Relaxed structures: F-43m CdS(110) on P3121 BeF2(10-11)

4 cells of CdS(110) on 3 of BeF2(10-11), with [1-1-2] along [2-1-1-3]; the film is strained by −3.6% and −4.4% in the plane and +4.5% along its normal. The learned potential PET-MAD placed the film on the substrate, for up to three pairs of terminations. DFT then relaxed up to 6 Å on each side of the interface, with the rest of the substrate held and the rest of the film rigid, and the same atoms of each slab alone.

The interface (54 Be, 44 Cd, 108 F and 44 S atoms), relaxed in r2SCAN+rVV10:
250
Lattice="2.3064 6.473 0 -11.532 6.473 0 0 0 56" pbc="T T F"
F -10.318 8.039 7.277
F -5.706 8.039 7.277
F -1.093 8.039 7.277
F -5.177 3.282 8.045
F -0.564 3.282 8.045
F -7.483 9.755 8.045
Be 0.357 2.03 8.328
F -7.184 4.867 8.325
F -2.571 4.867 8.325
Be -6.562 8.503 8.328
Be -1.949 8.503 8.328
F -9.49 11.34 8.325
Be -8.097 6.015 8.598
Be -3.484 6.015 8.598
Be 1.129 6.015 8.598
F -0.716 0.902 8.829
F -9.521 5.681 8.773
F -4.908 5.681 8.773
F -0.296 5.681 8.773
F -7.635 7.375 8.829
F -3.023 7.375 8.829
Be -5.792 4.388 8.853
Be -1.179 4.388 8.853
Be -8.098 10.861 8.853
F -3.517 2.358 9.701
F -10.436 8.831 9.701
F -5.823 8.831 9.701
F -5.893 4.051 10.361
F -1.28 4.051 10.361
F -8.199 10.524 10.361
Be -3.542 1.998 11.183
F -7.612 5.654 11.211
F -2.999 5.654 11.211
F 1.613 5.654 11.211
Be -10.461 8.471 11.183
Be -5.848 8.471 11.183
F -9.568 7.222 11.459
F -4.956 7.222 11.459
F -0.343 7.222 11.459
Be -6.741 4.405 11.596
Be -2.128 4.405 11.596
Be -9.048 10.878 11.596
F -0.344 1.658 11.7
F -7.263 8.131 11.7
F -2.65 8.131 11.7
F -3.043 3.231 11.981
Be -8.152 6.911 11.976
Be -3.539 6.911 11.976
Be 1.074 6.911 11.976
F -9.963 9.704 11.981
F -5.35 9.704 11.981
F -5.837 4.709 12.806
F -1.224 4.709 12.806
F -8.143 11.182 12.806
F -8.143 6.597 13.49
F -3.531 6.597 13.49
F 1.082 6.597 13.49
Be -5.864 4.422 14.33
Be -1.252 4.422 14.33
Be -8.171 10.895 14.33
F -9.928 8.104 14.383
F -5.315 8.104 14.383
F -0.702 8.104 14.383
F -4.993 3.175 14.629
F -0.38 3.175 14.629
F -7.299 9.648 14.629
Be -9.029 6.886 14.72
Be -4.416 6.886 14.72
Be 0.197 6.886 14.72
F -7.299 4.124 14.81
F -2.687 4.124 14.81
F -9.606 10.597 14.81
Be -3.558 2.876 15.11
F -9.928 5.668 15.056
F -5.315 5.668 15.056
F -0.702 5.668 15.056
Be -10.477 9.349 15.11
Be -5.864 9.349 15.11
F -1.224 0.702 15.949
F -8.143 7.175 15.949
F -3.531 7.175 15.949
F -3.531 2.589 16.633
F -10.45 9.062 16.633
F -5.837 9.062 16.633
F -5.315 4.096 17.527
F -0.702 4.096 17.527
Be -8.171 6.888 17.473
Be -3.558 6.888 17.473
Be 1.055 6.888 17.473
F -7.621 10.569 17.527
F -7.299 5.64 17.772
F -2.687 5.64 17.772
F 1.926 5.64 17.772
Be -4.416 2.878 17.863
Be 0.197 2.878 17.863
Be -6.723 9.351 17.863
F -9.606 6.589 17.954
F -4.993 6.589 17.954
F -0.38 6.589 17.954
F -0.702 1.66 18.199
F -7.621 8.133 18.199
F -3.008 8.133 18.199
Be -5.864 5.342 18.253
Be -1.252 5.342 18.253
Be -8.171 11.815 18.253
F -3.531 3.167 19.093
F 1.082 3.167 19.093
F -5.837 9.64 19.093
F -5.837 5.054 19.777
F -1.224 5.054 19.777
F -8.143 11.528 19.777
F -3.102 6.508 20.449
Be -3.518 2.847 20.616
Be -10.439 9.306 20.614
Be -5.868 9.349 20.594
F -5.033 8.07 20.791
Be -2.181 5.359 20.915
F -7.492 6.538 20.883
F -9.56 8.047 20.894
F -2.588 1.666 21.009
F -2.661 8.967 21.042
F -7.307 9.078 21.046
Be -6.629 5.268 21.116
Be -8.927 11.731 21.133
F -0.312 2.582 21.188
F 1.742 6.566 21.241
Be -3.599 7.743 21.218
F -3.02 4.128 21.33
F -9.895 10.547 21.333
F -5.272 10.545 21.346
Be -8.124 7.83 21.443
Be -1.211 1.438 21.716
F -1.246 5.823 22.035
F -7.965 11.66 22.339
F -5.771 5.354 22.443
F -3.656 7.347 22.69
F -8.098 7.732 22.975
F -1.341 1.558 23.285
Be -1.284 5.609 23.532
F -5.162 9.139 23.74
F -10.1 9.04 23.841
F -0.293 4.474 23.904
F -2.677 5.089 23.896
Be -8.038 11.681 23.898
Be -5.739 5.392 24.011
Be -4.275 7.869 23.999
F -1.009 6.926 24.236
Be -9.05 7.899 24.18
F -9.924 6.624 24.272
F -7.115 10.557 24.444
Be 0.949 3.839 24.497
F -5.28 6.774 24.506
F -9.466 11.369 24.47
Be -2.175 1.437 24.632
F -7.155 5.042 24.596
F -4.81 4.36 24.749
Be -5.671 10.183 24.72
F -3.139 8.23 24.89
Be -3.303 4.307 25.034
F -2.785 2.855 25.086
F -8.284 8.236 25.423
F 0.746 7.259 25.861
S 0.174 3.27 26.616
S -2.722 5.643 26.809
S -5.256 9.39 26.819
S -9.871 5.956 27.08
Cd -3.078 8.158 27.07
Cd -0.21 5.655 27.159
Cd -9.433 8.355 27.348
Cd -7.585 5.311 27.506
Cd -1.244 2.334 28.561
S -3.82 2.583 28.852
Cd -3.697 5.081 29.046
S -5.978 6.153 29.133
Cd -6.03 8.676 29.143
S 0.827 6.379 29.274
Cd -8.443 11.808 29.277
S -8.408 9.314 29.369
S -0.503 2.897 31.082
S -2.729 6.039 31.178
Cd -2.43 8.545 31.182
S -4.834 9.345 31.248
Cd -7.118 5.381 31.25
Cd -0.309 5.383 31.287
S -9.508 6.1 31.316
Cd -9.689 8.589 31.389
Cd -1.388 2.14 33.398
S -3.786 2.868 33.397
Cd -3.694 5.376 33.398
S -6.093 6.105 33.397
S 0.827 6.105 33.397
Cd -6 8.613 33.398
S -8.399 9.341 33.397
Cd -8.307 11.849 33.398
S -0.327 2.868 35.562
Cd -7.154 5.376 35.563
Cd -0.234 5.376 35.563
S -9.552 6.105 35.562
S -2.633 6.105 35.562
Cd -9.46 8.613 35.563
Cd -2.541 8.613 35.563
S -4.94 9.341 35.562
Cd -1.388 2.14 37.728
S -3.786 2.868 37.727
Cd -3.694 5.376 37.728
S -6.093 6.105 37.727
S 0.827 6.105 37.727
Cd -6 8.613 37.728
S -8.399 9.341 37.727
Cd -8.307 11.849 37.728
S -0.327 2.868 39.892
Cd -7.154 5.376 39.892
Cd -0.234 5.376 39.892
S -9.552 6.105 39.892
S -2.633 6.105 39.892
Cd -9.46 8.613 39.892
Cd -2.541 8.613 39.892
S -4.94 9.341 39.892
Cd -1.388 2.14 42.057
S -3.786 2.868 42.057
Cd -3.694 5.376 42.057
S -6.093 6.105 42.057
S 0.827 6.105 42.057
Cd -6 8.613 42.057
S -8.399 9.341 42.057
Cd -8.307 11.849 42.057
Cd -7.201 5.351 44.163
Cd -0.282 5.352 44.163
Cd -9.507 8.588 44.163
Cd -2.588 8.588 44.163
S -0.374 2.844 44.258
S -9.599 6.08 44.258
S -2.68 6.08 44.258
S -4.986 9.317 44.258
S -3.788 2.867 46.294
S -6.094 6.104 46.294
S 0.825 6.104 46.294
S -8.401 9.34 46.294
Cd -1.39 2.134 46.502
Cd -3.697 5.371 46.502
Cd -6.003 8.607 46.502
Cd -8.309 11.844 46.502
Cd -7.523 5.135 48.041
Cd -0.604 5.135 48.041
Cd -9.829 8.372 48.041
Cd -2.91 8.372 48.041
S -0.462 2.794 48.727
S -9.688 6.03 48.727
S -2.768 6.03 48.727
S -5.075 9.267 48.727

The strained slab of F-43m CdS(110) alone (44 Cd and 44 S atoms), relaxed in r2SCAN+rVV10:
88
Lattice="2.3064 6.473 0 -11.532 6.473 0 0 0 35.84" pbc="T T F"
S -0.626 2.678 6.921
S -9.851 5.914 6.921
S -2.933 5.912 6.921
S -5.24 9.15 6.92
Cd -7.688 5.017 7.607
Cd -0.77 5.018 7.607
Cd -9.995 8.254 7.607
Cd -3.077 8.253 7.606
Cd -1.56 2.025 9.145
Cd -3.867 5.26 9.146
Cd -6.174 8.498 9.145
Cd -8.479 11.734 9.145
S -3.958 2.757 9.353
S -6.264 5.994 9.354
S 0.656 5.994 9.354
S -8.57 9.23 9.354
S -0.543 2.728 11.391
S -9.769 5.965 11.391
S -2.849 5.965 11.391
S -5.156 9.201 11.391
Cd -7.371 5.234 11.481
Cd -0.45 5.234 11.48
Cd -9.677 8.471 11.481
Cd -2.757 8.471 11.481
Cd -1.562 2.025 13.591
S -3.961 2.754 13.59
Cd -3.868 5.262 13.591
S -6.267 5.99 13.59
S 0.652 5.99 13.59
Cd -6.175 8.498 13.591
S -8.573 9.227 13.59
Cd -8.481 11.735 13.591
S -0.501 2.754 15.755
Cd -7.328 5.262 15.756
Cd -0.409 5.262 15.756
S -9.727 5.99 15.755
S -2.807 5.99 15.755
Cd -9.634 8.498 15.756
Cd -2.715 8.498 15.756
S -5.114 9.227 15.755
Cd -1.562 2.025 17.921
S -3.961 2.754 17.92
Cd -3.868 5.262 17.921
S -6.267 5.99 17.92
S 0.652 5.99 17.92
Cd -6.175 8.498 17.921
S -8.573 9.227 17.92
Cd -8.481 11.735 17.921
S -0.501 2.754 20.085
Cd -7.328 5.262 20.085
Cd -0.409 5.262 20.085
S -9.727 5.99 20.085
S -2.807 5.99 20.085
Cd -9.634 8.498 20.085
Cd -2.715 8.498 20.085
S -5.114 9.227 20.085
S -3.961 2.754 22.25
S -6.267 5.99 22.25
S 0.652 5.99 22.25
S -8.573 9.227 22.25
Cd -1.562 2.025 22.25
Cd -3.868 5.262 22.25
Cd -6.175 8.498 22.25
Cd -8.481 11.735 22.25
Cd -7.375 5.237 24.356
Cd -0.456 5.237 24.356
Cd -9.682 8.474 24.356
Cd -2.762 8.474 24.356
S -0.548 2.729 24.451
S -9.773 5.966 24.451
S -2.854 5.966 24.451
S -5.161 9.202 24.451
S -3.962 2.753 26.487
S -6.269 5.99 26.487
S 0.651 5.99 26.487
S -8.575 9.226 26.487
Cd -1.564 2.02 26.695
Cd -3.871 5.256 26.695
Cd -6.177 8.493 26.695
Cd -8.484 11.729 26.695
Cd -7.697 5.021 28.234
Cd -0.778 5.021 28.234
Cd -10.004 8.258 28.234
Cd -3.085 8.258 28.234
S -0.636 2.679 28.92
S -9.862 5.916 28.92
S -2.943 5.916 28.92
S -5.249 9.152 28.92
